Relaxed surfaces of Cu2HgSiTe4 (I-42m)

Miller indices refer to the conventional cell with roughly a = 6.1 Å, c = 11.7 Å. A slab's termination, or an adsorbate's site, needn't be the most stable one. Unless it was free, the lattice is the bulk crystal's, which may come from another functional.

A (101) slab (12 Cu, 6 Hg, 6 Si and 24 Te atoms), relaxed in PBEsol with the first 22 atoms held:
48
Lattice="7.2882 0 0 -2.1893 11.0747 0 0 0 30.4945" pbc="T T F"
Te 1.293 4.308 11.822
Te 3.842 9.846 11.822
Hg 4.739 1.174 12.541
Hg 0 6.711 12.541
Te 2.072 0.594 13.261
Te 4.622 6.131 13.261
Cu 1.095 2.852 13.894
Cu 3.644 8.389 13.894
Te 6.032 2.386 14.737
Te 1.293 7.923 14.737
Si 4.739 4.529 15.247
Si 0 10.067 15.247
Te 2.27 4.118 15.757
Te 4.819 9.656 15.757
Cu 5.833 0.67 16.6
Cu 1.095 6.207 16.6
Te 6.032 5.482 17.234
Te 1.293 11.019 17.234
Hg 2.189 2.348 17.953
Hg 4.739 7.885 17.953
Te 6.811 1.768 18.672
Te 2.072 7.305 18.672
Te 2.234 10.101 7.749
Te 0.038 4.939 7.78
Hg 6.742 0.168 8.263
Cu 3.998 1.175 8.938
Te 3.628 6.603 9.091
Cu -1.178 6.691 9.08
Te 1.481 1.401 9.398
Si 0.037 3.549 9.757
Si 2.53 8.688 9.924
Te 4.885 2.978 10.38
Te 0.006 8.485 10.353
Cu 3.618 5.102 11.129
Cu -1.113 10.628 11.149
Cu 5.972 4.069 19.363
Cu 1.138 9.581 19.362
Te 3.544 3.596 20.058
Te -1.255 9.103 20.146
Si 2.08 5.62 20.595
Si 7.004 0.245 20.712
Te 4.43 0.014 21.13
Te -0.209 5.057 21.412
Cu 5.533 7.02 21.409
Cu 2.647 1.818 21.511
Hg 2.652 8.748 22.263
Te 3.47 6.282 22.667
Te 0.662 1.155 22.776

A (001) slab (6 Cu, 3 Hg, 3 Si and 12 Te atoms), relaxed in PBEsol:
24
Lattice="6.0961 0 0 0 6.0961 0 0 0 31.8904" pbc="T T F"
Te 1.864 1.529 8.443
Cu 0 3.048 8.44
Te 4.232 4.567 8.443
Hg 0 0 9.973
Si 3.048 3.048 10.11
Te 4.488 1.636 11.677
Te 1.608 4.46 11.677
Cu 3.048 0 12.985
Cu 0 3.048 13.029
Te 1.414 1.403 14.344
Te 4.682 4.693 14.344
Si 0 0 15.945
Hg 3.048 3.048 15.945
Te 4.682 1.403 17.547
Te 1.414 4.693 17.547
Cu 3.048 0 18.905
Cu 0 3.048 18.861
Te 1.608 1.636 20.214
Te 4.488 4.46 20.214
Si 3.048 3.048 21.781
Hg 0 0 21.917
Te 4.232 1.529 23.447
Te 1.864 4.567 23.447
Cu 0 3.048 23.451

A (102) slab (10 Cu, 5 Hg, 5 Si and 20 Te atoms), relaxed in PBEsol:
40
Lattice="6.0961 0 0 0 16.935 0 0 0 23.0788" pbc="T T F"
Te 1.74 2.405 6.886
Te 1.4 6.468 7.133
Te 1.435 10.569 7.239
Te 1.633 14.627 7.277
Hg 0.439 0.214 7.755
Cu 0.482 4.278 7.887
Si 0.364 8.516 8.03
Cu 0.307 12.652 8.016
Cu 2.753 2.056 9.178
Te 4.298 12.54 9.3
Te 4.617 3.873 9.38
Cu 2.797 10.47 9.403
Si 2.975 14.728 9.391
Hg 2.97 6.1 9.505
Te 4.287 16.92 9.458
Te 4.527 8.559 9.579
Te 1.315 1.976 11.309
Cu 5.941 16.835 11.381
Si 5.97 4.079 11.539
Hg 6.026 12.546 11.539
Te 1.506 14.888 11.496
Te 1.506 10.204 11.583
Cu 5.941 8.257 11.697
Te 1.315 6.182 11.769
Te 4.527 16.533 13.5
Hg 2.97 2.057 13.574
Te 4.287 8.172 13.62
Te 4.617 4.285 13.699
Si 2.975 10.365 13.688
Cu 2.797 14.623 13.676
Te 4.298 12.552 13.779
Cu 2.753 6.102 13.901
Si 0.364 16.576 15.049
Cu 0.307 12.441 15.063
Cu 0.482 3.88 15.192
Hg 0.439 7.943 15.324
Te 1.633 10.465 15.802
Te 1.435 14.524 15.84
Te 1.4 1.69 15.945
Te 1.74 5.752 16.193

A (323) slab (14 Cu, 7 Hg, 7 Si and 28 Te atoms), relaxed in PBEsol with the first 22 atoms held:
56
Lattice="11.289 0 0 -4.4727 12.4621 0 0 0 25.0157" pbc="T T F"
Te 4.862 7.043 10.526
Hg 1.878 10.69 10.623
Te 0.94 8.038 10.84
Te -3.007 9.645 11.002
Cu -2.12 12.026 11.011
Si 9.643 0.9 11.399
Te 4.486 10.917 11.676
Cu 5.644 2.236 11.787
Te 0.157 12.388 12.078
Hg 1.646 3.573 12.175
Te 0.707 0.92 12.392
Te 8.049 2.528 12.554
Cu 8.936 4.909 12.563
Si 4.938 6.245 12.951
Te 4.254 3.8 13.229
Cu 0.939 7.581 13.339
Te -0.075 5.27 13.63
Hg -3.059 8.918 13.728
Te 7.291 6.265 13.945
Te 3.344 7.873 14.106
Cu 4.231 10.254 14.116
Si 0.233 11.59 14.504
Te -1.342 8.553 7.358
Te 5.047 9.782 7.676
Si 3.365 2.541 7.801
Te 2.401 11.166 7.829
Cu -0.081 10.592 8.015
Hg 6.954 11.69 8.159
Te 2.789 0.032 8.54
Cu 7.391 0.968 8.578
Te 9.775 1.546 8.94
Te 5.589 2.507 9.249
Cu -0.551 3.813 9.277
Te 1.893 4.064 9.359
Hg 6.566 5.04 9.63
Si -1.391 8.058 9.735
Cu 2.541 6.354 9.986
Te 9.229 5.577 10.13
Cu 5.881 9.501 10.059
Te -0.415 9.106 14.797
Cu 0.794 0.447 14.919
Te 6.474 10.569 15.231
Hg 7.836 1.858 15.401
Te 2.547 11.583 15.526
Cu 3.98 3.088 15.67
Te 3.177 0.66 15.792
Si -0.082 4.315 15.996
Te 10.551 1.909 16.319
Cu 7.278 5.992 16.495
Hg 3.576 6.522 16.532
Cu -1.926 7.926 16.46
Te 6.222 3.638 16.721
Si 7.355 8.796 16.867
Te 2.2 4.254 17.151
Te -1.6 5.694 17.468
Te 5.726 7.357 18.081

A (101) slab (12 Cu, 6 Hg, 6 Si and 24 Te atoms), relaxed in PBEsol:
48
Lattice="6.0961 0 0 0 13.2404 0 0 0 30.4945" pbc="T T F"
Te 4.778 4.668 7.723
Te 1.91 10.989 7.863
Hg 0.075 12.809 8.398
Cu 3.206 3.345 9.008
Te 1.568 7.115 9.084
Cu 0.463 9.341 9.103
Te 4.084 0.905 9.331
Si 6.014 5.335 9.744
Si 3.092 11.81 9.987
Te 1.229 3.218 10.445
Te 4.475 9.69 10.405
Cu 5.966 1.151 11.093
Cu 2.949 7.747 11.097
Te 4.684 6.041 11.818
Te 1.522 12.596 11.85
Hg 3.042 3.877 12.493
Hg 6.067 10.354 12.642
Te 1.648 8.219 13.249
Te 4.64 1.645 13.255
Cu 6.087 6.407 13.892
Cu 2.973 13.075 13.893
Te 1.403 4.475 14.738
Te 4.372 11.115 14.734
Si 6.063 2.426 15.237
Si 3.015 9.014 15.257
Te 1.324 0.325 15.761
Te 4.451 6.966 15.757
Cu 3.039 5.033 16.602
Cu 6.021 11.606 16.602
Te 4.696 3.221 17.246
Te 1.592 9.795 17.239
Hg 3.019 1.087 17.853
Hg 6.09 7.563 18.001
Te 4.57 12.085 18.645
Te 1.636 5.4 18.677
Cu 5.997 3.693 19.398
Cu 2.918 10.289 19.402
Te 4.277 8.222 20.049
Te 1.427 1.75 20.09
Si 0.044 12.871 20.508
Si 2.966 6.106 20.75
Te 1.036 10.536 21.163
Cu 3.511 2.099 21.391
Te 4.616 4.326 21.41
Cu 0.158 8.095 21.487
Hg 3.123 11.872 22.096
Te 4.958 0.452 22.631
Te 1.73 6.773 22.771

A (213) slab (10 Cu, 5 Hg, 5 Si and 20 Te atoms), relaxed in PBEsol with the first 14 atoms held:
40
Lattice="7.2882 0 0 2.5495 13.3907 0 0 0 25.2025" pbc="T T F"
Te 4.819 12.318 10.56
Hg 4.739 3.261 11.046
Te 6.032 0.772 11.359
Cu 1.095 5.342 11.606
Te 2.072 3.021 11.938
Si 4.739 7.423 12.165
Te 6.032 5.257 12.565
Cu 8.383 9.505 12.724
Te 2.27 7.253 12.798
Hg 4.739 11.586 13.284
Te 6.032 9.098 13.597
Cu 5.833 0.277 13.843
Te 9.361 11.346 14.176
Si 2.189 2.358 14.403
Si 7.348 3.946 7.389
Te 7.513 13.067 7.446
Cu 3.568 1.677 7.833
Te 1.082 1.686 7.956
Te 4.858 3.789 8.227
Cu 3.686 5.851 8.817
Te 1.242 5.58 9.08
Hg 7.384 8.036 9.34
Te 4.614 7.995 9.644
Si 7.286 12.551 9.817
Cu 3.667 10.262 9.906
Te 8.522 10.333 10.326
Cu 1.085 1.197 10.446
Te 3.48 0.161 14.839
Te 6.923 2.369 14.905
Cu 5.629 4.633 15
Hg 1.884 6.408 15.571
Te 3.363 3.973 15.912
Cu 5.783 8.515 16.068
Te 6.67 6.216 16.624
Si 2.086 10.385 16.559
Cu 5.47 12.075 16.765
Hg 7.361 0.632 16.854
Te 3.426 8.317 17.004
Te 7.023 10.251 17.46
Te 3.398 11.896 18.193

A (112) slab (6 Cu, 3 Hg, 3 Si and 12 Te atoms), relaxed in PBEsol with the first 8 atoms held:
24
Lattice="7.2882 0 0 0 8.6211 0 0 0 22.1599" pbc="T T F"
Si 4.739 0 10.606
Cu 1.095 2.155 10.606
Hg 4.739 4.311 10.606
Cu 1.095 6.466 10.606
Te 2.27 0 11.261
Te 2.072 4.311 11.53
Te 6.032 1.989 11.554
Te 6.032 6.633 11.554
Si 0.171 4.311 6.61
Hg 0.227 0 7.707
Cu 3.767 2.252 7.705
Te 5.102 4.311 7.733
Cu 3.767 6.369 7.705
Te 4.738 0 8.027
Te 1.341 2.457 8.077
Te 1.341 6.164 8.077
Cu 5.78 2.196 14.094
Si 2.15 4.311 14.085
Cu 5.78 6.425 14.094
Hg 2.041 0 14.202
Te 7.007 4.311 14.856
Te 6.683 0 14.961
Te 3.415 2.338 15.067
Te 3.415 6.283 15.067

A (110) slab (6 Cu, 3 Hg, 3 Si and 12 Te atoms), relaxed in PBEsol with the first 8 atoms held:
24
Lattice="7.2882 0 0 -2.1893 6.9516 0 0 0 25.2032" pbc="T T F"
Te 5.995 0.948 11.441
Cu 3.644 0 11.607
Cu -1.095 3.476 11.607
Te 1.257 4.424 11.774
Hg 0 0 13.763
Te 2.666 0.924 13.763
Si 2.549 3.476 13.763
Te 5.018 4.131 13.763
Te 1.174 4.485 6.831
Te 6.111 0.863 7.393
Cu -0.705 3.283 7.871
Cu 1.756 6.638 7.871
Hg 2.304 3.656 9.169
Si -0.001 0.001 9.42
Te 2.435 0.789 9.522
Te 5.077 4.392 9.522
Te 1.249 4.43 15.753
Cu 3.67 0.032 15.935
Cu 6.171 3.441 15.935
Te 6.052 0.907 16.116
Hg 2.976 3.163 17.558
Te 2.529 0.511 18.17
Te 5.371 4.386 18.17
Si -2.166 6.934 18.151
